Relaxed point defects in RbLaSe2 (R-3m)

Each is one defect in a periodic cell, named by the atoms that it adds and removes. Nearby atoms may have rearranged, and its site needn't be the most stable one. Unless it was free, the lattice is the bulk crystal's, which may come from another functional.

La in place of one Se atom (La13Rb12Se23, charge +4, atomic moments summing to 0.4 μB), relaxed in r2SCAN+rVV10:
48
Lattice="-8.8808 2.5637 -7.8789 -2.2202 -8.9728 -7.8789 -11.101 1.2818 7.8789" pbc="T T T"
Se -13.027 -5.268 -13.198
La -11.133 -5.193 -10.707
Se -12.948 -2.837 -10.392
Se -9.268 -2.843 -10.355
Se -6.816 -6.459 -10.111
Rb -17.787 -5.148 -7.833
Rb -15.59 -1.394 -7.826
Rb -11.085 -1.339 -7.829
Rb -6.68 -1.345 -7.833
Rb -8.839 2.427 -7.84
Rb -13.525 -5.078 -7.641
Rb -8.736 -5.113 -7.618
Se -13.461 -0.163 -5.601
Se -8.846 -7.733 -5.499
Se -11.116 -3.886 -5.507
Se -6.531 -3.869 -5.451
Se -15.655 -3.91 -5.418
Se -8.849 -0.004 -5.397
Se -20.225 -4.023 -5.271
La -2.161 -5.669 -4.976
La -11.346 0.956 -4.118
La -6.448 0.99 -3.964
La -6.631 -6.456 -3.942
La -11.056 -6.422 -3.859
La -13.379 -2.678 -3.852
La -8.872 -2.646 -3.889
La -15.597 1.237 -3.921
La -15.514 -6.435 -3.777
La -17.813 -2.618 -3.848
La -4.404 -2.53 -3.826
Se -13.156 2.571 -2.426
Se -8.774 -5.199 -2.299
Se -15.614 -1.309 -2.309
Se -11.111 -1.326 -2.324
Se -17.724 2.52 -2.261
Se -13.298 -5.17 -2.174
Se -6.644 -1.373 -2.224
Se -2.21 -1.33 -2.211
Rb -13.322 0.294 -0.2
Rb -15.626 -3.804 -0.069
Rb -10.953 -3.813 -0.089
Rb -8.923 -0.06 0.105
Rb -4.412 -0.032 0.087
Se -13.296 -1.842 2.024
Se -8.987 -2.639 2.431
Se -15.464 1.235 2.354
Se -11.088 1.353 2.437
La -11.068 -1.144 4.011

La in place of one Se atom (La13Rb12Se23, charge -2, atomic moments summing to 0.4 μB), relaxed in r2SCAN+rVV10:
48
Lattice="-8.8808 2.5637 -7.8789 -2.2202 -8.9728 -7.8789 -11.101 1.2818 7.8789" pbc="T T T"
Rb -11.104 -6.408 -15.753
La -11.108 -4.046 -11.897
La -11.056 -6.413 -10.195
Se -6.693 -6.391 -10.17
Se -13.347 -2.584 -10.179
Se -8.881 -2.595 -10.169
Rb -17.735 -5.143 -7.881
Rb -15.542 -1.278 -7.858
Rb -11.14 -1.346 -7.898
Rb -13.474 -5.045 -7.753
Rb -8.741 -5.036 -7.748
Se -4.537 -7.632 -5.719
Se -19.884 -3.785 -5.717
Se -8.88 -0.113 -5.72
Se -8.883 -7.695 -5.523
Se -15.547 -3.825 -5.483
Se -11.107 -3.838 -5.516
Se -6.63 -3.824 -5.515
Se -13.274 0.03 -5.537
La -10.897 1.404 -3.998
La -6.817 1.37 -4.042
La -15.606 -6.401 -3.89
La -11.101 -6.408 -3.934
La -6.615 -6.429 -3.923
La -17.818 -2.594 -3.909
La -4.446 -2.565 -3.903
La -13.276 -2.505 -3.908
La -8.875 -2.507 -3.917
La -15.471 1.294 -3.912
Se -13.325 -5.117 -2.323
Se -8.88 -5.125 -2.329
Se -15.526 -1.27 -2.316
Se -11.076 -1.265 -2.296
Se -6.689 -1.285 -2.298
Se -2.233 -1.287 -2.283
Se -17.756 2.557 -2.324
Se -13.299 2.584 -2.301
Rb -15.525 -3.802 -0.001
Rb -11.106 -3.811 -0.002
Rb -17.715 -0.005 -0.002
Rb -13.282 0.025 0.015
Rb -4.516 0.005 -0.018
Rb -8.894 -0.16 0.124
Se -15.561 1.286 2.347
Se -13.329 -2.595 2.356
Se -8.87 -2.572 2.392
Se -11.134 1.269 2.401
La -11.132 -1.336 3.988

La in place of one Rb atom (La13Rb11Se24, charge +2), relaxed in r2SCAN+rVV10:
48
Lattice="-8.8808 2.5637 -7.8789 -2.2202 -8.9728 -7.8789 -11.101 1.2818 7.8789" pbc="T T T"
La -11.1 -3.845 -11.886
Se -11.103 -6.413 -10.298
Se -6.722 -6.385 -10.261
Se -13.324 -2.62 -10.272
Se -8.889 -2.63 -10.262
Rb -13.3 -5.165 -7.879
Rb -8.921 -5.15 -7.887
Rb -17.617 -5.131 -7.881
Rb -4.493 -5.039 -7.88
Rb -11.175 -1.409 -7.879
Rb -6.61 -1.372 -7.88
Se -4.287 -7.786 -5.847
Se -20.13 -3.932 -5.845
Se -8.886 0.176 -5.843
Se -8.935 -7.71 -5.483
Se -15.496 -3.872 -5.49
Se -11.144 -3.881 -5.483
Se -6.635 -3.831 -5.534
Se -13.377 -0.03 -5.505
La -6.668 -6.407 -3.995
La -17.755 -2.56 -3.988
La -8.881 -2.574 -3.991
La -11.097 1.284 -4.012
La -6.659 1.282 -4.009
La -15.544 -6.412 -3.875
La -11.108 -6.411 -3.868
La -13.324 -2.555 -3.892
La -4.449 -2.571 -3.896
La -15.536 1.277 -3.888
Se -8.828 -5.101 -2.377
Se -6.707 -1.258 -2.392
Se -11.06 -1.25 -2.399
Se -13.27 2.581 -2.398
Se -15.568 -1.299 -2.348
Se -13.318 -5.308 -2.035
Se -2.072 -1.198 -2.037
Se -17.915 2.655 -2.037
Rb -6.663 -3.847 -0.002
Rb -11.029 -3.721 -0.002
Rb -13.282 0.021 0.006
Rb -8.904 0.035 -0.001
Rb -4.587 0.002 0
Se -13.313 -2.5 2.379
Se -8.879 -2.511 2.39
Se -15.481 1.254 2.379
Se -11.1 1.283 2.418
La -11.103 -1.285 4.003
La -11.102 1.28 7.875
